Relaxed crystal structures

Sr6N3Br2F (P-3m1), relaxed in r2SCAN:
{"group": "P-3m1", "cell": {"a": 3.881, "c": 20.738}, "sites": [["Sr", "2c", 0, 0, 0.2913], ["Sr", "2d", "1/3", "2/3", 0.0647], ["Sr", "2d", "1/3", "2/3", 0.5793], ["N", "1a", 0, 0, 0], ["N", "2d", "1/3", "2/3", 0.356], ["Br", "2d", "1/3", "2/3", 0.822], ["F", "1b", 0, 0, 0.5]]}

Cs2TiWN4 (I-4), relaxed in r2SCAN:
{"group": "I-4", "cell": {"a": 6.116, "c": 8.656}, "sites": [["W", "2a", 0, 0, 0], ["Ti", "2c", 0, 0.5, 0.25], ["Cs", "2b", 0, 0, 0.5], ["Cs", "2d", 0, 0.5, 0.75], ["N", "8g", 0.0215, 0.247, 0.1236]]}

LiN3 (I-4m2), relaxed in r2SCAN:
{"group": "I-4m2", "cell": {"a": 3.346, "c": 9.512}, "sites": [["Li", "2a", 0, 0, 0], ["N", "2c", 0, 0.5, 0.25], ["N", "4f", 0, 0.5, 0.1269]]}

Cs2TiMoN4 (F-43m), relaxed in LDA:
{"group": "F-43m", "cell": {"a": 8.542}, "sites": [["Mo", "4a", 0, 0, 0], ["Ti", "4c", 0.25, 0.25, 0.25], ["Cs", "4b", 0.5, 0.5, 0.5], ["Cs", "4d", 0.75, 0.75, 0.75], ["N", "16e", 0.1237, 0.1237, 0.1237]]}

Cs2TaVN4 (I-4), relaxed in LDA:
{"group": "I-4", "cell": {"a": 5.957, "c": 8.445}, "sites": [["V", "2a", 0, 0, 0], ["Ta", "2c", 0, 0.5, 0.25], ["Cs", "2b", 0, 0, 0.5], ["Cs", "2d", 0, 0.5, 0.75], ["N", "8g", 0.0449, 0.2405, 0.1207]]}

NaN3 (I-4m2), relaxed in r2SCAN:
{"group": "I-4m2", "cell": {"a": 3.786, "c": 10.468}, "sites": [["Na", "2a", 0, 0, 0], ["N", "2c", 0, 0.5, 0.25], ["N", "4f", 0, 0.5, 0.138]]}

SrSn2N2 (R3m), relaxed in r2SCAN:
{"group": "R3m", "cell": {"a": 3.413, "c": 29.365}, "sites": [["Sr", "3a", 0, 0, 0], ["N", "3a", 0, 0, 0.3919], ["N", "3a", 0, 0, 0.2749], ["Sn", "3a", 0, 0, 0.7667], ["Sn", "3a", 0, 0, 0.5668]]}

Zn2VN3 (Cmc21), relaxed in LDA:
{"group": "Cmc2_1", "cell": {"a": 9.327, "b": 5.462, "c": 5.171}, "sites": [["Zn", "8b", 0.1666, 0.3355, 0], ["V", "4a", 0, 0.1621, 0.4869], ["N", "8b", 0.1535, 0.3209, 0.3836], ["N", "4a", 0, 0.1487, 0.8436]]}
